Relaxed structures: Im-3m Na(110) on I-42m V3S(101)

4 cells of Na(110) on 1 of V3S(101), with [1-13] along [1-1-1]; the film is strained by +3.6% and −4.7% in the plane and +1.1% along its normal. The learned potential PET-MAD placed the film on the substrate, for up to three pairs of terminations. DFT then relaxed up to 6 Å on each side of the interface, with the rest of the substrate held and the rest of the film rigid, and the same atoms of each slab alone.

The interface (Na16S12V36), relaxed in r2SCAN+rVV10:
64
Lattice="7.0088 0 0 0.7291 6.9708 0 0 0 35.84" pbc="T T F"
S 1.342 5.218 6.737
V 6.268 6.226 6.993
V 3.681 5.485 7.099
S 5.595 1.524 7.214
V 6.854 3.443 7.39
V 3.275 0.854 7.475
V 0.826 0.52 7.838
V 2.138 3.208 8.03
S 5.435 4.868 8.532
V 4.368 2.896 8.758
V 5.228 0.256 9.275
V 0.742 5.116 9.251
V 3.296 5.781 9.296
V 7.067 2.49 9.595
V 2.597 1.259 9.953
S 0.474 0.269 10.168
V 2.566 3.495 10.692
V 5.181 4.643 10.804
V 5.039 2.024 11.197
S 4.731 6.913 11.329
S 7.387 3.998 11.353
V 2.571 6.091 11.646
V 6.95 6.261 11.948
V 0.658 1.746 12.065
S 3.998 3.601 12.543
V 2.927 1.505 12.818
V 1.798 4.167 13.204
V 6.21 3.769 13.393
V 4.429 5.786 13.436
V 5.545 1.12 13.615
V 1.851 6.83 14.061
S 6.71 5.909 14.291
V 1.047 2.159 14.739
V 3.648 3.336 14.845
V 3.539 0.785 15.333
S 5.819 2.552 15.38
S 3.352 5.653 15.503
V 1.194 4.769 15.704
V 5.525 4.832 16.022
V 6.254 0.377 16.233
S 2.322 2.478 16.654
V 1.576 0.191 16.98
V 4.536 2.245 17.311
V 7.106 2.797 17.303
V 3.046 4.504 17.502
V 4.787 6.505 17.554
V 7.508 5.361 17.837
S 5.322 4.255 18.346
Na 6.107 0.828 19.821
Na 2.525 2.195 19.799
Na 3.045 5.839 20.318
Na 6.76 4.177 20.728
Na 0.987 1.421 23.101
Na 4.548 3.083 23.13
Na 5.164 6.601 23.135
Na 1.498 4.928 23.427
Na 6.194 0.564 26.285
Na 2.871 2.307 26.285
Na 6.558 4.05 26.285
Na 3.236 5.793 26.285
Na 1.032 1.435 29.272
Na 4.719 3.178 29.272
Na 1.397 4.921 29.272
Na 5.083 6.664 29.272

The strained slab of Im-3m Na(110) alone (Na16), relaxed in r2SCAN+rVV10:
16
Lattice="7.0088 0 0 0.7291 6.9708 0 0 0 22.4" pbc="T T F"
Na 6.198 0.577 6.768
Na 2.881 2.324 6.767
Na 6.569 4.062 6.77
Na 3.243 5.809 6.778
Na 1.037 1.45 9.611
Na 4.721 3.193 9.615
Na 1.396 4.936 9.621
Na 5.088 6.678 9.618
Na 6.204 0.566 12.649
Na 2.882 2.309 12.649
Na 6.568 4.052 12.649
Na 3.246 5.794 12.649
Na 1.042 1.437 15.635
Na 4.729 3.18 15.635
Na 1.407 4.923 15.635
Na 5.093 6.665 15.635

The interface (Na16S12V36), relaxed in r2SCAN+rVV10:
64
Lattice="7.0088 0 0 0.7291 6.9708 0 0 0 35.84" pbc="T T F"
S 7.239 6.127 6.576
V 5.981 4.013 7.111
V 4.37 0.108 7.48
V 6.691 1.539 7.502
V 1.523 4.008 7.669
V 2.33 6.418 7.679
S 1.961 1.718 8.019
V 4.138 2.595 8.091
V 4.074 4.855 8.793
V 6.659 5.979 8.895
V 6.537 3.348 9.33
S 5.499 1.266 9.477
S 1.874 5.292 9.57
V 3.304 0.545 9.677
V 0.753 0.682 10.007
V 2.145 3.054 10.111
S 5.53 4.916 10.685
V 4.428 2.832 10.902
V 3.365 5.508 11.314
V 5.172 0.165 11.519
V 0.713 5.129 11.542
V 7.041 2.565 11.707
V 2.57 1.162 12.101
S 0.377 0.34 12.366
V 2.57 3.468 12.844
V 5.171 4.653 12.982
V 5.074 1.972 13.377
S 4.688 6.905 13.536
S 7.398 3.967 13.558
V 2.526 6.094 13.733
V 6.915 6.266 14.149
V 0.648 1.737 14.251
S 4.03 3.512 14.726
V 2.892 1.459 15.009
V 1.873 4.144 15.367
V 6.226 3.803 15.562
V 4.352 5.753 15.595
V 5.431 1.305 15.87
V 1.777 6.831 16.188
S 6.658 6.015 16.411
V 1.066 2.105 16.914
V 3.764 3.114 17.073
V 3.233 0.587 17.509
V 0.903 4.499 17.605
S 3.016 5.358 17.6
S 6.051 2.961 17.799
V 5.615 0.646 18.031
V 5.273 5.186 18.015
Na 1.725 6.686 19.945
Na 3.052 2.949 20.056
Na 6.579 3.22 20.521
Na 5.183 6.68 20.786
Na 1.939 1.439 23.212
Na 4.003 4.774 23.298
Na 0.581 5.057 23.267
Na 5.469 1.524 23.448
Na 3.01 3.2 26.383
Na 6.514 3.2 26.383
Na 1.622 6.686 26.383
Na 5.127 6.686 26.383
Na 1.952 1.462 29.37
Na 5.456 1.462 29.37
Na 0.564 4.947 29.37
Na 4.069 4.947 29.37
